Relaxed structures: Ia-3 Sc2O3(100) on I4/mmm Ba2ZrS4(001)

1 cell of Sc2O3(100) on 4 of Ba2ZrS4(001), with [010] along [010]; the film is strained by +0.8% and +0.8% in the plane and −0.7% along its normal. The learned potential PET-MAD placed the film on the substrate, for up to three pairs of terminations. DFT then relaxed up to 6 Å on each side of the interface, with the rest of the substrate held and the rest of the film rigid, and the same atoms of each slab alone.

The interface (24 Ba, 96 O, 48 S, 64 Sc and 12 Zr atoms), relaxed in r2SCAN+rVV10:
244
Lattice="9.917 0 0 0 9.917 0 0 0 57.6" pbc="T T F"
S 4.952 4.953 7.255
S 9.911 4.953 7.255
S 4.952 9.911 7.255
S 9.911 9.911 7.255
Ba 2.486 2.478 7.689
Ba 7.445 2.478 7.689
Ba 2.486 7.436 7.689
Ba 7.445 7.436 7.689
S 0.006 2.477 9.829
S 4.965 2.477 9.829
Zr 0.003 4.956 9.793
S 2.48 4.956 9.828
Zr 4.962 4.956 9.793
S 7.439 4.956 9.828
S 0.006 7.435 9.829
S 4.965 7.435 9.829
Zr 0.003 9.915 9.793
S 2.48 9.915 9.828
Zr 4.962 9.915 9.793
S 7.439 9.915 9.828
Ba 2.479 2.479 12.064
Ba 7.438 2.479 12.064
Ba 2.479 7.438 12.064
Ba 7.438 7.438 12.064
S 0 0 12.407
S 4.958 0 12.407
S 0 4.958 12.407
S 4.958 4.958 12.407
S 2.479 2.479 15.131
S 7.438 2.479 15.131
S 2.479 7.438 15.131
S 7.438 7.438 15.131
Ba 0 0 15.474
Ba 4.958 0 15.474
Ba 0 4.958 15.474
Ba 4.958 4.958 15.474
S 2.479 0 17.71
S 7.438 0 17.71
S 0 2.479 17.71
Zr 2.479 2.479 17.71
S 4.958 2.479 17.71
Zr 7.438 2.479 17.71
S 2.479 4.958 17.71
S 7.438 4.958 17.71
S 0 7.438 17.71
Zr 2.479 7.438 17.71
S 4.958 7.438 17.71
Zr 7.438 7.438 17.71
Ba 0 0 19.946
Ba 4.958 0 19.946
Ba 0 4.958 19.946
Ba 4.958 4.958 19.946
S 2.479 2.479 20.289
S 7.438 2.479 20.289
S 2.479 7.438 20.289
S 7.438 7.438 20.289
S 0 0 23.013
S 4.958 0 23.013
S 0 4.958 23.013
S 4.958 4.958 23.013
Ba 2.479 2.479 23.355
Ba 7.438 2.479 23.355
Ba 2.479 7.438 23.355
Ba 7.438 7.438 23.355
S 4.78 2.44 25.309
S 7.501 4.949 25.441
S 2.467 9.802 25.417
Zr 9.907 0.044 25.505
Zr 5.073 4.893 25.534
S 2.556 5.139 25.535
S 0.126 2.529 25.63
Zr 9.911 5.029 25.557
S 9.828 7.509 25.575
Zr 4.958 0.016 25.669
S 7.438 0.225 25.879
S 5.211 7.388 26.012
Ba 2.517 2.875 27.589
Ba 2.507 7.48 27.582
S 5.628 3.935 27.966
S 4.339 0.227 28.221
S 0.08 5.23 28.153
S 0.414 9.904 28.316
Ba 7.173 6.268 28.85
Ba 7.31 1.575 29.028
O 3.147 5.019 28.972
Sc 2.345 0.61 30.077
Sc 1.723 5.566 30.153
Sc 4.43 3.979 30.256
Sc 9.599 8.679 30.442
O 2.785 2.398 30.728
O 1.3 7.404 30.845
O 7.99 9.834 30.949
O 5.926 5.238 30.993
O 8.342 2.705 31.08
O 5.496 2.514 31.337
O 0.541 4.601 31.335
O 3.528 9.576 31.254
O 0.81 0.074 31.448
O 8.409 7.285 31.365
O 3.246 4.984 31.631
Sc 9.069 1.298 32.244
Sc 7.009 3.647 32.179
Sc 4.302 1.234 32.351
Sc 1.937 3.58 32.407
Sc 2.122 8.6 32.441
Sc 7.198 8.659 32.407
Sc 4.808 5.951 32.53
Sc 9.731 6.088 32.459
O 5.768 0.108 33.256
O 0.704 2.193 33.324
O 8.243 5.058 33.316
O 3.349 7.199 33.334
O 3.423 2.663 33.626
O 6.055 7.298 33.58
O 0.645 7.653 33.635
O 8.43 9.558 33.649
O 7.902 2.349 33.706
O 5.586 4.557 33.692
O 3.053 9.892 33.834
O 1.026 4.917 33.873
Sc 4.541 8.608 34.446
Sc 9.438 3.611 34.465
Sc 7.014 0.835 34.799
Sc 2.039 1.496 34.801
Sc 6.997 5.751 34.804
Sc 2.022 6.452 34.822
Sc 4.502 3.614 35.166
Sc 9.495 8.601 35.165
O 2.995 4.932 35.849
O 6.034 2.331 35.851
O 7.954 7.283 35.852
O 1.073 9.899 35.852
O 0.632 2.678 35.963
O 8.397 4.587 35.963
O 3.43 7.641 35.961
O 5.599 9.539 35.96
O 8.291 0.067 36.322
O 3.335 2.235 36.322
O 5.695 5.028 36.324
O 0.739 7.197 36.323
Sc 4.867 1.152 37.245
Sc 9.825 1.151 37.245
Sc 2.036 3.629 37.245
Sc 6.996 3.632 37.244
Sc 4.162 6.113 37.243
Sc 9.122 6.115 37.245
Sc 2.035 8.592 37.242
Sc 6.994 8.592 37.246
O 3.334 0.067 38.166
O 8.294 2.236 38.166
O 0.736 5.027 38.165
O 5.697 7.197 38.167
O 5.591 2.679 38.526
O 3.437 4.586 38.526
O 8.389 7.643 38.528
O 0.643 9.539 38.529
O 1.076 2.329 38.638
O 7.954 4.935 38.639
O 2.994 7.283 38.637
O 6.034 9.898 38.636
Sc 9.473 3.631 39.337
Sc 4.514 8.591 39.339
Sc 2.035 0.797 39.688
Sc 6.993 1.508 39.688
Sc 2.033 5.755 39.688
Sc 6.994 6.466 39.688
Sc 4.515 3.633 40.038
Sc 9.474 8.59 40.039
O 2.996 2.325 40.74
O 6.032 4.94 40.74
O 1.076 7.289 40.739
O 7.954 9.891 40.737
O 8.388 2.682 40.849
O 0.641 4.581 40.848
O 5.591 7.636 40.851
O 3.438 9.545 40.851
O 0.736 0.069 41.212
O 5.697 2.239 41.211
O 3.333 5.026 41.21
O 8.293 7.194 41.21
Sc 4.163 1.156 42.133
Sc 9.121 1.154 42.131
Sc 2.036 3.634 42.134
Sc 6.994 3.633 42.13
Sc 4.867 6.109 42.133
Sc 9.826 6.11 42.133
Sc 2.037 8.59 42.132
Sc 6.994 8.588 42.133
O 5.694 0.069 43.053
O 0.738 2.238 43.055
O 8.293 5.025 43.054
O 3.335 7.194 43.054
O 3.43 2.684 43.416
O 5.602 4.58 43.417
O 0.633 7.637 43.414
O 8.395 9.545 43.414
O 7.953 2.325 43.525
O 1.075 4.94 43.525
O 6.034 7.288 43.526
O 2.996 9.893 43.527
Sc 9.456 3.619 44.225
Sc 4.517 8.601 44.203
Sc 7.002 0.807 44.58
Sc 2.009 1.458 44.562
Sc 6.999 5.755 44.562
Sc 2.011 6.481 44.561
Sc 4.508 3.595 44.929
Sc 9.536 8.643 44.912
O 7.996 7.308 45.545
O 6.023 2.333 45.638
O 1.117 9.883 45.632
O 0.615 2.657 45.696
O 2.992 4.906 45.738
O 3.413 7.649 45.654
O 5.624 9.534 45.714
O 8.343 4.569 45.787
O 0.743 7.172 46.046
O 8.321 0.122 46.078
O 3.308 2.195 46.08
O 5.673 4.994 46.11
Sc 4.117 6.259 46.84
Sc 1.889 3.521 46.899
Sc 9.163 6.194 46.949
Sc 7.109 8.613 46.934
Sc 4.752 1.039 47.002
Sc 6.9 3.655 47.011
Sc 0.024 0.977 47.196
Sc 1.977 8.557 47.235
O 5.704 7.219 47.717
O 0.612 4.924 47.761
O 3.509 9.753 47.93
O 8.336 2.183 48.173
O 8.303 7.511 48.233
O 0.55 9.406 48.209
O 5.57 2.565 48.305
O 3.092 7.082 48.333
O 1.089 2.439 48.396
O 6.176 9.825 48.418
O 7.778 4.763 48.674
Sc 9.587 3.687 48.859
Sc 4.537 8.322 49.006
Sc 6.823 1.485 49.187
Sc 6.919 6.572 49.209
O 5.732 7.543 50.373

The strained slab of Ia-3 Sc2O3(100) alone (96 O and 64 Sc atoms), relaxed in r2SCAN+rVV10:
160
Lattice="9.917 0 0 0 9.917 0 0 0 34.56" pbc="T T F"
O 3.307 4.667 6.588
Sc 2.105 5.636 7.745
Sc 2.22 0.793 7.784
Sc 4.492 3.881 7.959
Sc 9.393 8.533 8.114
O 1.277 7.448 8.301
O 2.855 2.378 8.551
O 5.943 5.117 8.632
O 7.973 9.779 8.57
O 0.74 4.7 8.745
O 3.477 9.639 8.668
O 0.73 0.105 8.835
O 8.503 2.797 8.763
O 5.525 2.454 9.036
O 3.332 4.99 9.239
O 8.445 7.296 9.206
Sc 7.065 3.644 9.727
Sc 9.037 1.31 9.786
Sc 4.286 1.249 9.961
Sc 1.941 3.604 10.034
Sc 9.801 6.017 10.019
Sc 2.133 8.561 9.968
Sc 4.918 5.941 10.122
Sc 7.156 8.686 10.052
O 5.733 0.09 10.883
O 0.729 2.177 10.895
O 8.3 5.034 10.916
O 3.367 7.211 10.859
O 6.055 7.298 11.223
O 0.698 7.648 11.187
O 7.92 2.327 11.332
O 3.424 2.676 11.253
O 5.625 4.555 11.314
O 8.425 9.548 11.27
O 3.016 9.874 11.339
O 1.05 4.906 11.429
Sc 4.539 8.608 12.036
Sc 9.426 3.572 12.053
Sc 7.028 0.828 12.403
Sc 2.04 1.488 12.389
Sc 7.03 5.73 12.401
Sc 2.048 6.454 12.408
Sc 9.501 8.59 12.744
Sc 4.527 3.606 12.765
O 6.047 2.317 13.445
O 3.009 4.919 13.443
O 7.968 7.27 13.445
O 1.087 9.885 13.445
O 0.645 2.665 13.556
O 8.41 4.573 13.557
O 3.443 7.627 13.554
O 5.612 9.526 13.553
O 8.304 0.054 13.916
O 3.348 2.222 13.916
O 5.708 5.014 13.917
O 0.752 7.184 13.916
Sc 4.881 1.138 14.838
Sc 9.838 1.137 14.838
Sc 2.049 3.616 14.838
Sc 7.009 3.618 14.838
Sc 4.176 6.099 14.837
Sc 9.135 6.101 14.839
Sc 2.049 8.578 14.836
Sc 7.007 8.579 14.84
O 3.347 0.053 15.76
O 8.307 2.223 15.76
O 0.749 5.014 15.758
O 5.71 7.183 15.761
O 5.604 2.666 16.119
O 3.45 4.573 16.12
O 8.402 7.63 16.121
O 0.656 9.525 16.122
O 1.089 2.316 16.232
O 7.967 4.921 16.232
O 3.007 7.27 16.23
O 6.047 9.885 16.23
Sc 9.487 3.618 16.931
Sc 4.527 8.578 16.933
Sc 2.049 0.783 17.282
Sc 7.006 1.494 17.281
Sc 2.046 5.742 17.281
Sc 7.007 6.452 17.282
Sc 4.528 3.619 17.632
Sc 9.487 8.577 17.633
O 3.009 2.311 18.333
O 6.045 4.927 18.333
O 1.089 7.276 18.333
O 7.967 9.877 18.331
O 8.401 2.669 18.442
O 0.654 4.567 18.442
O 5.604 7.623 18.444
O 3.451 9.532 18.445
O 0.75 0.056 18.805
O 5.71 2.225 18.804
O 3.346 5.012 18.804
O 8.306 7.18 18.804
Sc 4.176 1.143 19.727
Sc 9.134 1.141 19.725
Sc 2.049 3.62 19.728
Sc 7.007 3.62 19.724
Sc 4.88 6.096 19.726
Sc 9.839 6.097 19.726
Sc 2.05 8.577 19.726
Sc 7.008 8.575 19.726
O 5.708 0.056 20.646
O 0.752 2.225 20.649
O 8.306 5.012 20.648
O 3.348 7.181 20.648
O 3.443 2.671 21.009
O 5.615 4.567 21.01
O 0.646 7.624 21.007
O 8.409 9.531 21.008
O 7.966 2.311 21.118
O 1.088 4.926 21.118
O 6.047 7.275 21.12
O 3.009 9.88 21.12
Sc 9.469 3.606 21.818
Sc 4.53 8.588 21.797
Sc 7.015 0.794 22.174
Sc 2.022 1.444 22.156
Sc 7.012 5.742 22.156
Sc 2.024 6.468 22.155
Sc 4.521 3.581 22.522
Sc 9.549 8.63 22.506
O 8.01 7.295 23.138
O 6.036 2.32 23.232
O 3.426 7.636 23.248
O 1.13 9.869 23.226
O 0.628 2.643 23.29
O 3.005 4.893 23.332
O 5.637 9.521 23.308
O 8.356 4.556 23.381
O 0.756 7.159 23.64
O 8.334 0.109 23.672
O 3.321 2.182 23.673
O 5.686 4.98 23.704
Sc 4.13 6.246 24.434
Sc 1.902 3.507 24.493
Sc 9.176 6.181 24.543
Sc 7.122 8.6 24.527
Sc 4.765 1.026 24.596
Sc 6.913 3.642 24.605
Sc 0.037 0.963 24.79
Sc 1.99 8.544 24.829
O 5.717 7.205 25.311
O 0.625 4.911 25.354
O 3.522 9.74 25.524
O 8.349 2.17 25.767
O 8.316 7.498 25.827
O 0.563 9.392 25.803
O 5.583 2.552 25.898
O 3.105 7.068 25.926
O 1.102 2.426 25.99
O 6.189 9.812 26.011
O 7.792 4.749 26.268
Sc 9.6 3.674 26.453
Sc 4.55 8.309 26.6
Sc 6.836 1.471 26.781
Sc 6.932 6.559 26.802
O 5.745 7.529 27.967

The interface (24 Ba, 96 O, 48 S, 64 Sc and 12 Zr atoms), relaxed in r2SCAN+rVV10:
244
Lattice="9.917 0 0 0 9.917 0 0 0 56" pbc="T T F"
S 4.952 4.953 6.517
S 9.911 4.953 6.517
S 4.952 9.911 6.517
S 9.911 9.911 6.517
Ba 2.486 2.478 6.952
Ba 7.445 2.478 6.952
Ba 2.486 7.436 6.952
Ba 7.445 7.436 6.952
S 0.006 2.477 9.091
S 4.965 2.477 9.091
Zr 0.003 4.956 9.055
S 2.48 4.956 9.09
Zr 4.962 4.956 9.055
S 7.439 4.956 9.09
S 0.006 7.435 9.091
S 4.965 7.435 9.091
Zr 0.003 9.915 9.055
S 2.48 9.915 9.09
Zr 4.962 9.915 9.055
S 7.439 9.915 9.09
Ba 2.479 2.479 11.326
Ba 7.438 2.479 11.326
Ba 2.479 7.438 11.326
Ba 7.438 7.438 11.326
S 0 0 11.669
S 4.958 0 11.669
S 0 4.958 11.669
S 4.958 4.958 11.669
S 2.479 2.479 14.393
S 7.438 2.479 14.393
S 2.479 7.438 14.393
S 7.438 7.438 14.393
Ba 0 0 14.736
Ba 4.958 0 14.736
Ba 0 4.958 14.736
Ba 4.958 4.958 14.736
S 2.479 0 16.972
S 7.438 0 16.972
S 0 2.479 16.972
Zr 2.479 2.479 16.972
S 4.958 2.479 16.972
Zr 7.438 2.479 16.972
S 2.479 4.958 16.972
S 7.438 4.958 16.972
S 0 7.438 16.972
Zr 2.479 7.438 16.972
S 4.958 7.438 16.972
Zr 7.438 7.438 16.972
Ba 0 0 19.208
Ba 4.958 0 19.208
Ba 0 4.958 19.208
Ba 4.958 4.958 19.208
S 2.479 2.479 19.551
S 7.438 2.479 19.551
S 2.479 7.438 19.551
S 7.438 7.438 19.551
S 0 0 22.275
S 4.958 0 22.275
S 0 4.958 22.275
S 4.958 4.958 22.275
Ba 2.479 2.479 22.617
Ba 7.438 2.479 22.617
Ba 2.479 7.438 22.617
Ba 7.438 7.438 22.617
S 5.092 7.41 24.631
S 9.758 7.456 24.635
Zr 9.87 0.014 24.817
Zr 0.05 4.991 24.783
S 2.497 5.126 24.783
S 2.461 9.683 24.828
Zr 4.968 9.911 24.802
S 7.416 0.214 24.9
Zr 4.976 4.864 24.916
S 4.652 2.426 25.035
S 7.487 4.681 24.973
S 0.327 2.482 25.164
Ba 7.315 7.426 26.808
Ba 2.611 7.38 26.873
S 5.037 5.49 27.413
S 0.06 5.673 27.419
S 9.716 9.51 27.45
S 4.962 9.329 27.546
Ba 2.438 1.192 27.69
Ba 8.575 3.03 27.895
O 6.228 2.279 28.087
O 2.972 3.465 28.092
Sc 4.848 3.397 28.95
Sc 1.948 4.736 29.144
Sc 6.589 0.678 29.177
Sc 9.592 7.743 29.449
O 1.514 6.655 29.88
O 7.689 8.929 29.96
O 8.145 1.713 30.134
O 0.56 3.754 30.146
O 2.665 1.102 30.279
O 6.064 4.34 30.293
O 5.468 1.565 30.557
O 3.286 4.081 30.602
O 8.521 6.484 30.586
O 0.475 8.927 30.764
Sc 8.986 0.324 31.382
Sc 1.917 2.63 31.351
Sc 6.913 2.811 31.402
Sc 4.052 0.509 31.52
Sc 9.71 5.126 31.488
Sc 7.127 7.693 31.471
Sc 4.732 5.007 31.622
Sc 1.834 7.697 31.58
O 5.629 9.082 32.298
O 0.593 1.326 32.399
O 8.217 4.155 32.405
O 3.256 6.328 32.402
O 5.966 6.382 32.7
O 0.546 6.7 32.748
O 8.305 8.659 32.747
O 2.948 9.037 32.738
O 7.84 1.45 32.835
O 3.301 1.866 32.793
O 5.531 3.63 32.829
O 0.981 4.011 32.864
Sc 9.387 2.72 33.543
Sc 4.456 7.712 33.477
Sc 1.913 0.626 33.875
Sc 6.925 4.86 33.905
Sc 1.953 5.542 33.896
Sc 6.894 9.835 33.861
Sc 4.423 2.729 34.303
Sc 9.386 7.7 34.26
O 5.949 1.435 34.939
O 2.91 4.037 34.937
O 7.869 6.388 34.94
O 0.988 9.003 34.939
O 3.344 6.745 35.048
O 5.514 8.644 35.048
O 0.547 1.783 35.05
O 8.311 3.691 35.051
O 3.249 1.34 35.41
O 5.609 4.133 35.411
O 0.653 6.302 35.41
O 8.206 9.089 35.41
Sc 4.782 0.257 36.332
Sc 9.74 0.256 36.333
Sc 1.95 2.734 36.332
Sc 6.91 2.736 36.332
Sc 4.077 5.217 36.331
Sc 9.036 5.22 36.333
Sc 1.95 7.697 36.33
Sc 6.908 7.697 36.334
O 8.208 1.341 37.254
O 0.65 4.132 37.252
O 5.611 6.301 37.255
O 3.249 9.088 37.254
O 5.506 1.784 37.613
O 3.351 3.691 37.614
O 8.303 6.748 37.615
O 0.557 8.644 37.616
O 0.99 1.434 37.726
O 7.868 4.04 37.727
O 2.908 6.388 37.724
O 5.948 9.003 37.724
Sc 9.388 2.736 38.425
Sc 4.428 7.696 38.427
Sc 6.907 0.612 38.776
Sc 1.948 4.86 38.776
Sc 6.908 5.571 38.776
Sc 1.95 9.819 38.776
Sc 4.429 2.738 39.126
Sc 9.388 7.695 39.127
O 2.91 1.429 39.828
O 5.946 4.045 39.828
O 0.99 6.394 39.827
O 7.868 8.996 39.825
O 8.303 1.787 39.936
O 0.555 3.686 39.936
O 5.505 6.741 39.938
O 3.353 8.65 39.939
O 5.612 1.343 40.298
O 3.247 4.13 40.298
O 8.208 6.299 40.298
O 0.651 9.091 40.299
Sc 4.077 0.261 41.221
Sc 9.035 0.259 41.219
Sc 1.95 2.738 41.222
Sc 6.908 2.738 41.218
Sc 4.781 5.214 41.221
Sc 9.74 5.215 41.22
Sc 1.952 7.695 41.22
Sc 6.909 7.693 41.221
O 0.653 1.343 42.143
O 8.207 4.13 42.142
O 3.249 6.299 42.142
O 5.609 9.091 42.14
O 3.344 1.789 42.503
O 5.516 3.685 42.504
O 0.547 6.742 42.502
O 8.31 8.65 42.502
O 7.867 1.429 42.612
O 0.99 4.045 42.612
O 5.949 6.393 42.614
O 2.91 8.998 42.614
Sc 9.386 2.737 43.289
Sc 4.428 7.695 43.255
Sc 1.953 0.578 43.662
Sc 6.904 4.894 43.662
Sc 1.929 5.58 43.658
Sc 6.926 9.811 43.657
Sc 9.387 7.696 43.986
Sc 4.43 2.737 44.08
O 7.894 6.413 44.67
O 3.297 6.804 44.729
O 5.56 8.588 44.727
O 0.964 8.979 44.671
O 0.558 1.762 44.81
O 8.3 3.712 44.81
O 5.944 1.409 44.883
O 2.916 4.066 44.885
O 0.635 6.261 45.145
O 8.224 9.132 45.144
O 3.245 1.383 45.204
O 5.615 4.092 45.203
Sc 1.814 2.701 46.007
Sc 7.044 2.773 46.009
Sc 4.113 5.489 45.99
Sc 4.747 9.905 45.99
Sc 9.748 0.14 46.104
Sc 9.026 5.335 46.102
Sc 1.887 7.576 46.207
Sc 6.969 7.816 46.203
O 5.682 6.351 46.831
O 3.178 9.039 46.827
O 8.397 1.495 46.859
O 0.461 3.981 46.853
O 3.014 6.347 47.375
O 8.271 6.691 47.371
O 0.59 8.705 47.379
O 5.845 9.046 47.372
O 1.181 1.564 47.681
O 7.679 3.914 47.683
Sc 9.387 2.74 47.94
Sc 6.829 5.724 48.342
Sc 2.038 9.677 48.338
Sc 4.431 7.698 48.402
O 5.624 6.569 49.5
O 3.234 8.829 49.5

The strained slab of Ia-3 Sc2O3(100) alone (96 O and 64 Sc atoms), relaxed in r2SCAN+rVV10:
160
Lattice="9.917 0 0 0 9.917 0 0 0 34.56" pbc="T T F"
O 5.625 1.623 6.549
O 3.216 3.847 6.549
Sc 4.421 2.735 7.643
Sc 6.827 0.763 7.7
Sc 2.016 4.707 7.701
Sc 9.38 7.694 8.091
O 1.172 6.512 8.392
O 7.672 8.877 8.393
O 3.002 1.381 8.677
O 8.257 1.733 8.682
O 0.586 3.738 8.682
O 5.84 4.089 8.678
O 5.675 1.382 9.223
O 3.167 4.087 9.223
O 8.401 6.46 9.197
O 0.441 8.927 9.199
Sc 1.884 2.621 9.846
Sc 6.958 2.848 9.846
Sc 9.012 0.368 9.949
Sc 9.745 5.102 9.949
Sc 1.796 7.658 10.04
Sc 7.045 7.728 10.039
Sc 4.101 0.524 10.058
Sc 4.742 4.945 10.059
O 0.624 1.303 10.907
O 8.218 4.166 10.908
O 3.234 6.34 10.852
O 5.607 9.046 10.851
O 5.936 6.361 11.174
O 2.906 9.025 11.174
O 3.296 1.845 11.323
O 5.547 3.624 11.323
O 0.548 6.721 11.25
O 8.294 8.665 11.25
O 7.878 1.45 11.385
O 0.964 4.019 11.384
Sc 4.421 7.693 11.971
Sc 9.379 2.735 12.062
Sc 1.921 0.618 12.39
Sc 6.92 4.851 12.391
Sc 1.947 5.537 12.387
Sc 6.895 9.848 12.387
Sc 4.421 2.734 12.799
Sc 9.379 7.693 12.765
O 5.941 1.433 13.443
O 2.902 4.035 13.441
O 7.861 6.385 13.444
O 0.98 9.001 13.444
O 0.539 1.78 13.555
O 8.303 3.689 13.555
O 3.336 6.743 13.553
O 5.506 8.642 13.552
O 3.241 1.338 13.914
O 5.601 4.13 13.915
O 0.645 6.3 13.914
O 8.198 9.086 13.914
Sc 4.774 0.254 14.836
Sc 9.732 0.253 14.837
Sc 1.942 2.732 14.837
Sc 6.902 2.734 14.836
Sc 4.069 5.215 14.835
Sc 9.028 5.217 14.837
Sc 1.942 7.694 14.834
Sc 6.901 7.694 14.838
O 8.2 1.338 15.758
O 0.642 4.13 15.756
O 5.604 6.299 15.759
O 3.241 9.086 15.758
O 5.498 1.781 16.118
O 3.343 3.689 16.118
O 8.295 6.745 16.119
O 0.55 8.641 16.12
O 0.982 1.432 16.23
O 7.861 4.037 16.231
O 2.901 6.386 16.229
O 5.94 9.001 16.228
Sc 9.38 2.733 16.929
Sc 4.421 7.693 16.931
Sc 6.9 0.61 17.279
Sc 1.94 4.858 17.279
Sc 6.901 5.568 17.28
Sc 1.942 9.816 17.28
Sc 4.421 2.735 17.63
Sc 9.38 7.693 17.631
O 2.902 1.427 18.332
O 5.938 4.042 18.331
O 0.982 6.391 18.331
O 7.861 8.993 18.329
O 8.295 1.784 18.441
O 0.547 3.683 18.44
O 5.497 6.739 18.442
O 3.345 8.648 18.443
O 5.604 1.341 18.802
O 3.239 4.128 18.802
O 8.2 6.296 18.802
O 0.643 9.089 18.803
Sc 4.07 0.259 19.725
Sc 9.027 0.257 19.723
Sc 1.942 2.736 19.726
Sc 6.9 2.736 19.722
Sc 4.773 5.212 19.725
Sc 9.732 5.213 19.724
Sc 1.944 7.692 19.724
Sc 6.901 7.69 19.725
O 0.645 1.34 20.647
O 8.199 4.127 20.646
O 3.242 6.297 20.646
O 5.601 9.088 20.644
O 3.337 1.787 21.007
O 5.508 3.683 21.008
O 0.539 6.74 21.006
O 8.302 8.647 21.006
O 7.859 1.427 21.117
O 0.982 4.042 21.116
O 5.941 6.39 21.118
O 2.902 8.996 21.119
Sc 9.378 2.734 21.793
Sc 4.42 7.693 21.759
Sc 1.945 0.576 22.166
Sc 6.897 4.891 22.166
Sc 1.922 5.577 22.162
Sc 6.918 9.809 22.161
Sc 9.38 7.694 22.49
Sc 4.422 2.734 22.584
O 7.886 6.411 23.174
O 3.29 6.801 23.233
O 5.552 8.585 23.231
O 0.956 8.977 23.175
O 0.55 1.76 23.314
O 8.292 3.71 23.314
O 5.937 1.407 23.387
O 2.908 4.064 23.389
O 0.627 6.259 23.649
O 8.217 9.129 23.648
O 3.237 1.381 23.708
O 5.607 4.09 23.707
Sc 1.806 2.699 24.511
Sc 7.036 2.771 24.514
Sc 4.105 5.487 24.494
Sc 4.739 9.902 24.494
Sc 9.74 0.138 24.608
Sc 9.018 5.333 24.605
Sc 1.879 7.573 24.711
Sc 6.961 7.814 24.707
O 5.674 6.349 25.335
O 3.17 9.037 25.331
O 8.389 1.493 25.363
O 0.453 3.978 25.357
O 3.007 6.345 25.879
O 8.264 6.689 25.876
O 0.582 8.703 25.883
O 5.837 9.044 25.876
O 1.173 1.562 26.185
O 7.671 3.911 26.187
Sc 9.38 2.737 26.444
Sc 6.821 5.721 26.847
Sc 2.03 9.675 26.842
Sc 4.423 7.696 26.906
O 5.616 6.567 28.004
O 3.227 8.827 28.004
